Relaxed structures from a DFT study of CHOH adsorbed on Si-terminated C54-TiSi2(111)

They can include metastable forms and reference structures, such as a clean host or a free molecule. Learned potentials proposed many of the starting structures, and made any amorphous part.

A slab (CH2OSi48Ti24), relaxed in rev-vdW-DF2 with the first 30 atoms held:
76
Lattice="11.8869 0 0 -3.2621 11.4608 0 0 0 22.5" pbc="T T F"
Si 0.07 2.651 6
Si 6.014 2.651 6
Si 2.945 6.471 6
Si 8.889 6.471 6
Si -0.123 10.292 6
Si 5.82 10.292 6
Si 3.042 1.896 6.934
Si 8.986 1.896 6.934
Si -0.026 5.716 6.934
Si 5.917 5.716 6.934
Si 2.849 9.536 6.934
Si 8.792 9.536 6.934
Ti 5.072 0.384 7.256
Ti 11.016 0.384 7.256
Ti 2.004 4.204 7.256
Ti 7.947 4.204 7.256
Ti -1.065 8.024 7.256
Ti 4.879 8.024 7.256
Ti -0.968 3.448 8.19
Ti 4.975 3.448 8.19
Ti 1.907 7.269 8.19
Ti 7.85 7.269 8.19
Ti -1.162 11.089 8.19
Ti 4.782 11.089 8.19
Si 1.062 1.936 8.512
Si 7.005 1.936 8.512
Si 3.937 5.757 8.512
Si 9.88 5.757 8.512
Si 0.868 9.577 8.512
Si 6.812 9.577 8.512
Si 3.986 1.199 9.443
Si 0.925 5.04 9.446
Si 9.95 1.208 9.456
Si 6.868 5.021 9.459
Si -2.137 8.855 9.452
Si 3.805 8.858 9.459
Si 8.862 3.436 9.714
Si 2.902 3.463 9.705
Si -0.146 7.274 9.719
Si 5.797 7.272 9.735
Si 2.724 11.109 9.738
Si 8.672 11.097 9.729
Si -0.039 2.708 10.545
Si 2.819 6.529 10.54
Si 8.777 6.531 10.531
Si -0.235 10.36 10.524
Si 5.716 10.351 10.545
Si 5.835 2.683 10.638
Ti 2.002 1.188 11.126
Ti 7.94 1.179 11.133
Ti -1.073 5.004 11.106
Ti 4.864 5.017 11.118
Ti 1.804 8.842 11.137
Ti 7.74 8.818 11.124
Ti 10.884 0.45 11.893
Ti 1.853 4.268 11.875
Ti 7.873 4.313 11.861
Ti -1.228 8.057 11.874
Ti 4.743 8.081 11.903
Ti 4.908 0.378 11.989
Si 9.789 2.749 12.244
Si -2.335 10.379 12.239
Si 3.671 10.386 12.208
Si 3.85 2.783 12.306
Si 0.748 6.566 12.25
Si 6.676 6.553 12.265
Si 0.24 2.581 12.903
Si 3.089 6.403 12.896
Si 9.016 6.436 12.896
Si -0.019 10.091 12.859
Si 5.985 10.225 12.91
Si 6.538 2.627 12.977
C 4.912 2.309 13.892
O 4.813 0.878 14.203
H 3.893 0.672 14.476
H 4.744 2.921 14.792

A slab (CH2OSi48Ti24), relaxed in rev-vdW-DF2 with the first 30 atoms held:
76
Lattice="11.8869 0 0 -3.2621 11.4608 0 0 0 22.5" pbc="T T F"
Si 0.07 2.651 6
Si 6.014 2.651 6
Si 2.945 6.471 6
Si 8.889 6.471 6
Si -0.123 10.292 6
Si 5.82 10.292 6
Si 3.042 1.896 6.934
Si 8.986 1.896 6.934
Si -0.026 5.716 6.934
Si 5.917 5.716 6.934
Si 2.849 9.536 6.934
Si 8.792 9.536 6.934
Ti 5.072 0.384 7.256
Ti 11.016 0.384 7.256
Ti 2.004 4.204 7.256
Ti 7.947 4.204 7.256
Ti -1.065 8.024 7.256
Ti 4.879 8.024 7.256
Ti -0.968 3.448 8.19
Ti 4.975 3.448 8.19
Ti 1.907 7.269 8.19
Ti 7.85 7.269 8.19
Ti -1.162 11.089 8.19
Ti 4.782 11.089 8.19
Si 1.062 1.936 8.512
Si 7.005 1.936 8.512
Si 3.937 5.757 8.512
Si 9.88 5.757 8.512
Si 0.868 9.577 8.512
Si 6.812 9.577 8.512
Si 9.948 1.212 9.447
Si 0.91 5.053 9.449
Si 4.003 1.215 9.454
Si 6.874 5.032 9.457
Si -2.145 8.849 9.455
Si 3.804 8.842 9.456
Si 8.867 3.447 9.715
Si 2.88 3.46 9.721
Si -0.146 7.29 9.727
Si 5.801 7.275 9.726
Si 2.732 11.088 9.735
Si 8.665 11.096 9.712
Si 5.946 2.723 10.549
Si 2.818 6.507 10.52
Si 8.765 6.529 10.538
Si -0.235 10.332 10.544
Si -0.038 2.733 10.619
Si 5.686 10.327 10.551
Ti 1.997 1.175 11.12
Ti 7.958 1.179 11.126
Ti -1.101 5.019 11.08
Ti 1.806 8.818 11.121
Ti 7.736 8.818 11.121
Ti 4.881 5.016 11.15
Ti 4.952 0.419 11.907
Ti 10.869 0.399 11.883
Ti 7.845 4.24 11.902
Ti -1.204 8.072 11.893
Ti 4.769 8.087 11.887
Si 3.89 2.711 12.08
Ti 1.848 4.218 12.056
Si 9.877 2.741 12.199
Si -2.3 10.351 12.209
Si 0.741 6.577 12.26
Si 6.713 6.553 12.256
Si 3.646 10.375 12.261
Si 6.188 2.572 12.919
Si 9.048 6.4 12.895
Si 3.057 6.502 12.859
Si 0.03 10.222 12.909
Si 5.983 10.229 12.921
Si 0.35 2.127 13.059
C 0.787 3.649 13.952
O 2.138 3.939 14.296
H 2.644 3.111 14.431
H 0.097 4.323 14.463

A slab (CH2OSi48Ti24), relaxed in rev-vdW-DF2 with the first 30 atoms held:
76
Lattice="11.8869 0 0 -3.2621 11.4608 0 0 0 22.5" pbc="T T F"
Si 0.07 2.651 6
Si 6.014 2.651 6
Si 2.945 6.471 6
Si 8.889 6.471 6
Si -0.123 10.292 6
Si 5.82 10.292 6
Si 3.042 1.896 6.934
Si 8.986 1.896 6.934
Si -0.026 5.716 6.934
Si 5.917 5.716 6.934
Si 2.849 9.536 6.934
Si 8.792 9.536 6.934
Ti 5.072 0.384 7.256
Ti 11.016 0.384 7.256
Ti 2.004 4.204 7.256
Ti 7.947 4.204 7.256
Ti -1.065 8.024 7.256
Ti 4.879 8.024 7.256
Ti -0.968 3.448 8.19
Ti 4.975 3.448 8.19
Ti 1.907 7.269 8.19
Ti 7.85 7.269 8.19
Ti -1.162 11.089 8.19
Ti 4.782 11.089 8.19
Si 1.062 1.936 8.512
Si 7.005 1.936 8.512
Si 3.937 5.757 8.512
Si 9.88 5.757 8.512
Si 0.868 9.577 8.512
Si 6.812 9.577 8.512
Si 6.852 5.052 9.433
Si 3.994 1.208 9.451
Si 9.946 1.215 9.456
Si 0.926 5.028 9.459
Si -2.14 8.849 9.457
Si 3.796 8.853 9.454
Si 2.926 3.452 9.727
Si 8.847 3.456 9.726
Si -0.148 7.274 9.728
Si 5.787 7.288 9.723
Si 2.72 11.096 9.721
Si 8.675 11.095 9.738
Si -0.029 2.704 10.537
Si 2.817 6.526 10.537
Si 8.771 6.516 10.53
Si -0.254 10.338 10.544
Si 5.707 10.33 10.541
Si 5.906 2.729 10.584
Ti 2.008 1.19 11.142
Ti 7.935 1.167 11.093
Ti -1.079 4.998 11.141
Ti 4.854 5.022 11.106
Ti 1.794 8.823 11.123
Ti 7.744 8.819 11.129
Ti 4.92 0.412 11.899
Ti 10.878 0.44 11.902
Ti 1.884 4.258 11.895
Ti -1.201 8.085 11.893
Ti 4.73 8.086 11.895
Ti 7.784 4.248 11.963
Si 9.753 2.727 12.21
Si 6.686 6.576 12.227
Si 3.628 10.375 12.23
Si 3.895 2.77 12.254
Si 0.745 6.56 12.258
Si -2.321 10.386 12.264
Si 6.225 2.353 12.942
Si 0.188 2.619 12.898
Si 3.08 6.426 12.896
Si 9.01 6.452 12.882
Si 0.016 10.223 12.908
Si 5.958 10.245 12.904
C 7.439 3.547 13.999
H 8.005 2.765 14.534
H 6.458 5.126 14.536
O 6.872 4.353 14.974

A slab (CH2OSi48Ti24), relaxed in rev-vdW-DF2 with the first 30 atoms held:
76
Lattice="11.8869 0 0 -3.2621 11.4608 0 0 0 22.5" pbc="T T F"
Si 0.07 2.651 6
Si 6.014 2.651 6
Si 2.945 6.471 6
Si 8.889 6.471 6
Si -0.123 10.292 6
Si 5.82 10.292 6
Si 3.042 1.896 6.934
Si 8.986 1.896 6.934
Si -0.026 5.716 6.934
Si 5.917 5.716 6.934
Si 2.849 9.536 6.934
Si 8.792 9.536 6.934
Ti 5.072 0.384 7.256
Ti 11.016 0.384 7.256
Ti 2.004 4.204 7.256
Ti 7.947 4.204 7.256
Ti -1.065 8.024 7.256
Ti 4.879 8.024 7.256
Ti -0.968 3.448 8.19
Ti 4.975 3.448 8.19
Ti 1.907 7.269 8.19
Ti 7.85 7.269 8.19
Ti -1.162 11.089 8.19
Ti 4.782 11.089 8.19
Si 1.062 1.936 8.512
Si 7.005 1.936 8.512
Si 3.937 5.757 8.512
Si 9.88 5.757 8.512
Si 0.868 9.577 8.512
Si 6.812 9.577 8.512
Si 6.879 5.033 9.447
Si -2.159 8.873 9.45
Si 3.998 1.201 9.456
Si 9.936 1.21 9.455
Si 0.936 5.035 9.455
Si 3.804 8.85 9.458
Si 2.925 3.446 9.734
Si 8.859 3.457 9.714
Si -0.183 7.277 9.72
Si 5.796 7.268 9.714
Si 2.734 11.093 9.726
Si 8.672 11.11 9.727
Si -0.041 2.692 10.542
Si 5.88 2.688 10.55
Si 2.866 6.537 10.548
Si -0.252 10.316 10.525
Si 5.696 10.347 10.539
Si 8.779 6.552 10.614
Ti 2.001 1.176 11.122
Ti 7.929 1.178 11.121
Ti -1.07 5 11.119
Ti 4.887 5 11.125
Ti 7.719 8.837 11.084
Ti 1.813 8.832 11.152
Ti 10.873 0.435 11.892
Ti 4.966 0.452 11.884
Ti 1.883 4.243 11.904
Ti 7.801 4.224 11.885
Ti 4.774 8.062 11.902
Ti -1.221 8.042 12.033
Si 0.811 6.529 12.125
Si 9.777 2.715 12.21
Si 6.802 6.561 12.192
Si 3.839 2.736 12.259
Si -2.338 10.402 12.261
Si 3.641 10.374 12.257
Si 0.219 2.588 12.907
Si 6.176 2.594 12.92
Si 3.113 6.399 12.916
Si 5.977 10.223 12.896
Si -0.015 10.351 12.862
Si 9.175 5.96 13.05
C 9.562 7.517 13.915
O -0.963 7.692 14.281
H 8.851 8.156 14.445
H -0.835 8.591 14.662

A slab (CH2OSi48Ti24), relaxed in rev-vdW-DF2 with the first 30 atoms held:
76
Lattice="11.8869 0 0 -3.2621 11.4608 0 0 0 22.5" pbc="T T F"
Si 0.07 2.651 6
Si 6.014 2.651 6
Si 2.945 6.471 6
Si 8.889 6.471 6
Si -0.123 10.292 6
Si 5.82 10.292 6
Si 3.042 1.896 6.934
Si 8.986 1.896 6.934
Si -0.026 5.716 6.934
Si 5.917 5.716 6.934
Si 2.849 9.536 6.934
Si 8.792 9.536 6.934
Ti 5.072 0.384 7.256
Ti 11.016 0.384 7.256
Ti 2.004 4.204 7.256
Ti 7.947 4.204 7.256
Ti -1.065 8.024 7.256
Ti 4.879 8.024 7.256
Ti -0.968 3.448 8.19
Ti 4.975 3.448 8.19
Ti 1.907 7.269 8.19
Ti 7.85 7.269 8.19
Ti -1.162 11.089 8.19
Ti 4.782 11.089 8.19
Si 1.062 1.936 8.512
Si 7.005 1.936 8.512
Si 3.937 5.757 8.512
Si 9.88 5.757 8.512
Si 0.868 9.577 8.512
Si 6.812 9.577 8.512
Si 0.919 5.043 9.445
Si 4.002 1.212 9.454
Si 9.942 1.208 9.454
Si 6.869 5.029 9.46
Si 3.805 8.848 9.459
Si -2.145 8.852 9.455
Si 8.863 3.447 9.725
Si 2.915 3.45 9.741
Si -0.151 7.282 9.73
Si 5.796 7.273 9.728
Si 2.729 11.09 9.734
Si 8.667 11.097 9.728
Si 5.903 2.704 10.542
Si 2.823 6.516 10.528
Si 8.759 6.525 10.538
Si -0.238 10.333 10.542
Si 5.695 10.338 10.542
Si -0.026 2.732 10.582
Ti 1.991 1.171 11.104
Ti 7.941 1.181 11.124
Ti -1.095 5.016 11.102
Ti 4.857 5.001 11.138
Ti 1.799 8.819 11.128
Ti 7.738 8.824 11.121
Ti 4.934 0.437 11.898
Ti 10.874 0.421 11.907
Ti 7.817 4.259 11.898
Ti -1.215 8.084 11.895
Ti 4.745 8.087 11.893
Ti 1.838 4.25 11.981
Si 3.827 2.732 12.21
Si 9.803 2.759 12.22
Si 0.735 6.572 12.238
Si -2.315 10.372 12.243
Si 6.692 6.564 12.257
Si 3.626 10.388 12.258
Si 6.161 2.589 12.904
Si 9.029 6.416 12.898
Si 3.066 6.458 12.88
Si 0.016 10.242 12.906
Si 5.962 10.227 12.907
Si 0.238 2.403 12.954
C 1.212 3.799 14.016
H 0.419 4.4 14.491
H 2.788 2.878 14.657
O 1.974 3.259 15.047
